Relaxed structures: Pt(111) on SrMoO4(001) (scheelite structure)

The metal film is strained to fit the substrate, and the learned potential PET-MAD placed it. DFT then relaxed the substrate's upper half and the film's two nearest planes, with the rest of the film rigid.

The strained film alone (52 Pt atoms), relaxed in r2SCAN+rVV10:
52
Lattice="5.3847 5.3847 0 -10.7693 5.3847 0 0 0 30.8958" pbc="T T F"
Pt -2.998 1.683 18.48
Pt -0.088 2.099 18.481
Pt -4.658 3.749 18.476
Pt -1.754 4.164 18.479
Pt 1.15 4.586 18.48
Pt 4.042 4.999 18.484
Pt -9.209 5.401 18.491
Pt -6.302 5.832 18.481
Pt -3.411 6.234 18.476
Pt -0.514 6.648 18.476
Pt -7.975 7.894 18.488
Pt -5.064 8.311 18.484
Pt -2.161 8.72 18.48
Pt -0.016 0.466 20.735
Pt -1.674 2.535 20.733
Pt 1.224 2.951 20.739
Pt -6.23 4.191 20.734
Pt -3.335 4.602 20.732
Pt -0.433 5.02 20.733
Pt 2.468 5.435 20.737
Pt -7.883 6.264 20.735
Pt -4.985 6.676 20.735
Pt -2.09 7.087 20.734
Pt 0.808 7.503 20.733
Pt -6.64 8.751 20.733
Pt -3.742 9.161 20.737
Pt -1.584 0.916 22.956
Pt 1.315 1.33 22.956
Pt -3.241 2.987 22.956
Pt -0.342 3.401 22.956
Pt 2.558 3.815 22.956
Pt -7.797 4.644 22.956
Pt -4.898 5.058 22.956
Pt -1.998 5.472 22.956
Pt 0.901 5.886 22.956
Pt -6.555 7.129 22.956
Pt -3.655 7.543 22.956
Pt -0.756 7.957 22.956
Pt -5.312 9.614 22.956
Pt -0.204 1.882 25.223
Pt -4.76 3.539 25.223
Pt -1.86 3.953 25.223
Pt 1.039 4.367 25.223
Pt 3.938 4.782 25.223
Pt -9.316 5.196 25.223
Pt -6.417 5.61 25.223
Pt -3.517 6.024 25.223
Pt -0.618 6.439 25.223
Pt 2.282 6.853 25.223
Pt -8.073 7.681 25.223
Pt -5.174 8.095 25.223
Pt -2.275 8.51 25.223

The substrate's slab alone (12 Mo, 48 O and 12 Sr atoms), relaxed in r2SCAN+rVV10:
72
Lattice="5.3847 5.3847 0 -10.7693 5.3847 0 0 0 30.8958" pbc="T T F"
O -0.823 1.513 5.5
O -4.56 3.875 5.501
O 0.825 3.875 5.501
O -6.207 6.898 5.5
O -0.823 6.898 5.5
O -4.56 9.26 5.501
Mo -5.383 2.693 6.497
Mo 0.002 2.693 6.497
Sr -8.075 5.385 6.461
Sr -2.691 5.385 6.461
Sr 2.694 5.385 6.461
Mo -5.383 8.078 6.497
O 1.297 1.846 7.415
O -6.678 3.539 7.417
O -1.293 3.539 7.417
O -4.088 7.231 7.415
O 1.297 7.231 7.415
O -6.678 8.924 7.417
O -1.266 0.786 8.418
O -4.116 4.599 8.419
O 1.269 4.599 8.419
O -6.651 6.171 8.418
O -1.266 6.171 8.418
O -4.116 9.984 8.419
Mo 0.001 -0.001 9.388
Sr -2.692 2.692 9.389
Sr 2.693 2.692 9.389
Mo -5.384 5.384 9.388
Mo 0.001 5.384 9.388
Sr -2.692 8.077 9.389
O 0.756 1.272 10.367
O -6.14 4.112 10.367
O -0.755 4.112 10.367
O -4.629 6.657 10.367
O 0.756 6.657 10.367
O -6.14 9.497 10.367
O -1.932 1.25 11.398
O -3.453 4.134 11.397
O 1.932 4.134 11.397
O -7.317 6.635 11.398
O -1.932 6.635 11.398
O -3.453 9.519 11.397
Sr -5.384 2.692 12.368
Sr 0 2.692 12.368
Mo -8.076 5.384 12.393
Mo -2.692 5.384 12.393
Mo 2.693 5.384 12.393
Sr -5.384 8.076 12.368
O -6.808 4.584 13.352
O -1.423 4.584 13.352
O 3.962 4.584 13.352
O -9.345 6.184 13.353
O -3.96 6.184 13.353
O 1.425 6.184 13.353
O -1.401 1.836 14.339
O -3.981 3.548 14.336
O 1.403 3.548 14.336
O -6.785 7.221 14.339
O -1.401 7.221 14.339
O -3.981 8.933 14.336
Sr 0.001 0 15.302
Mo -2.692 2.693 15.255
Mo 2.693 2.693 15.255
Sr -5.384 5.384 15.302
Sr 0.001 5.384 15.302
Mo -2.692 8.077 15.255
O -7.248 3.867 16.255
O -1.864 3.867 16.255
O 3.521 3.867 16.255
O -8.906 6.905 16.255
O -3.521 6.905 16.255
O 1.863 6.905 16.255

The strained film alone (52 Pt atoms), relaxed in r2SCAN+rVV10:
52
Lattice="5.3847 5.3847 0 -10.7693 5.3847 0 0 0 30.8958" pbc="T T F"
Pt -0.303 1.745 18.589
Pt -4.86 3.402 18.589
Pt -1.96 3.816 18.589
Pt 0.939 4.23 18.589
Pt 3.839 4.644 18.589
Pt -9.416 5.058 18.589
Pt -6.516 5.473 18.589
Pt -3.617 5.887 18.589
Pt -0.718 6.301 18.589
Pt 2.182 6.715 18.589
Pt -8.173 7.544 18.589
Pt -5.274 7.958 18.589
Pt -2.374 8.372 18.589
Pt -0.192 0.121 20.839
Pt -1.849 2.192 20.839
Pt 1.051 2.606 20.839
Pt -6.405 3.849 20.839
Pt -3.506 4.263 20.839
Pt -0.606 4.677 20.839
Pt 2.293 5.091 20.839
Pt -8.062 5.92 20.839
Pt -5.162 6.334 20.839
Pt -2.263 6.748 20.839
Pt 0.636 7.162 20.839
Pt -6.819 8.405 20.839
Pt -3.92 8.819 20.839
Pt -3.38 2.667 23.063
Pt -0.48 3.081 23.063
Pt 2.419 3.495 23.063
Pt -7.936 4.324 23.063
Pt -5.036 4.738 23.063
Pt -2.137 5.152 23.063
Pt 0.762 5.566 23.063
Pt 3.662 5.98 23.063
Pt -9.593 6.395 23.063
Pt -6.693 6.809 23.063
Pt -3.794 7.223 23.063
Pt -0.894 7.637 23.063
Pt -5.451 9.294 23.063
Pt -0.342 1.562 25.33
Pt -4.898 3.219 25.33
Pt -1.999 3.633 25.33
Pt 0.901 4.047 25.33
Pt 3.8 4.462 25.33
Pt -9.455 4.876 25.33
Pt -6.555 5.29 25.33
Pt -3.656 5.704 25.33
Pt -0.756 6.118 25.33
Pt 2.143 6.533 25.33
Pt -8.212 7.361 25.33
Pt -5.313 7.775 25.33
Pt -2.413 8.189 25.33
